Relaxed structures: SrAu2Sn2

Films of SrAu2Sn2 with (010) faces were cut to different thicknesses. Each has the bulk's composition, and bare surfaces. Indices refer to the conventional cell of the ordered crystal (P21/m). The in-plane lattice was held at the bulk's, and all atoms relaxed.

The (010) surface of SrAu2Sn2 (P21/m), 4.6 Å film, relaxed in r2SCAN:
10
Lattice="11.3552 0.0183 0 -0.1396 4.7495 0 0 0 15.3104" pbc="T T F"
Sn 1.123 3.584 6.167
Au 11.315 1.2 6.543
Sn 5.225 1.231 6.593
Sr 8.902 3.558 6.573
Au 3.678 3.602 7.243
Au 7.538 1.166 8.068
Sr 2.313 1.21 8.738
Sn 5.99 3.536 8.718
Au -0.099 3.568 8.767
Sn 10.093 1.183 9.143

The (010) surface of SrAu2Sn2 (P21/m), 4.6 Å film, relaxed in PBEsol:
10
Lattice="11.2674 0.0003 0 -0.146 4.7315 0 0 0 15.3104" pbc="T T F"
Sn 1.135 3.576 6.201
Au 11.222 1.181 6.535
Sn 5.09 1.219 6.642
Sr 8.897 3.532 6.554
Au 3.647 3.572 7.309
Au 7.475 1.16 8.001
Sn 6.031 3.513 8.668
Sr 2.224 1.2 8.757
Au -0.101 3.551 8.775
Sn 9.986 1.156 9.109

The (010) surface of SrAu2Sn2 (P21/m), 6.9 Å film, relaxed in r2SCAN:
15
Lattice="11.3552 0.0183 0 -0.1396 4.7495 0 0 0 17.6207" pbc="T T F"
Sn 1.198 3.54 6.163
Au -0.02 1.13 6.324
Sn 5.452 1.233 6.473
Sr 8.713 3.494 6.653
Au 3.84 3.579 6.842
Sr 2.552 1.19 8.81
Au 7.329 1.169 8.81
Sn 10.074 1.152 8.81
Au 0.058 3.539 8.81
Sn 5.775 3.526 8.81
Au 3.84 3.579 10.779
Sr 8.713 3.494 10.967
Sn 5.452 1.233 11.147
Au -0.02 1.13 11.296
Sn 1.198 3.54 11.458

The (010) surface of SrAu2Sn2 (P21/m), 6.9 Å film, relaxed in PBEsol:
15
Lattice="11.2674 0.0003 0 -0.146 4.7315 0 0 0 17.6207" pbc="T T F"
Sn 1.16 3.525 6.164
Au 11.231 1.123 6.318
Sn 5.381 1.228 6.602
Sr 8.704 3.452 6.675
Au 3.764 3.562 6.902
Sn 10.03 1.116 8.81
Sr 2.481 1.186 8.81
Au 7.319 1.168 8.81
Au 0.069 3.516 8.81
Sn 5.754 3.522 8.81
Au 3.764 3.562 10.718
Sr 8.704 3.452 10.946
Sn 5.381 1.228 11.018
Au 11.231 1.123 11.303
Sn 1.16 3.525 11.457
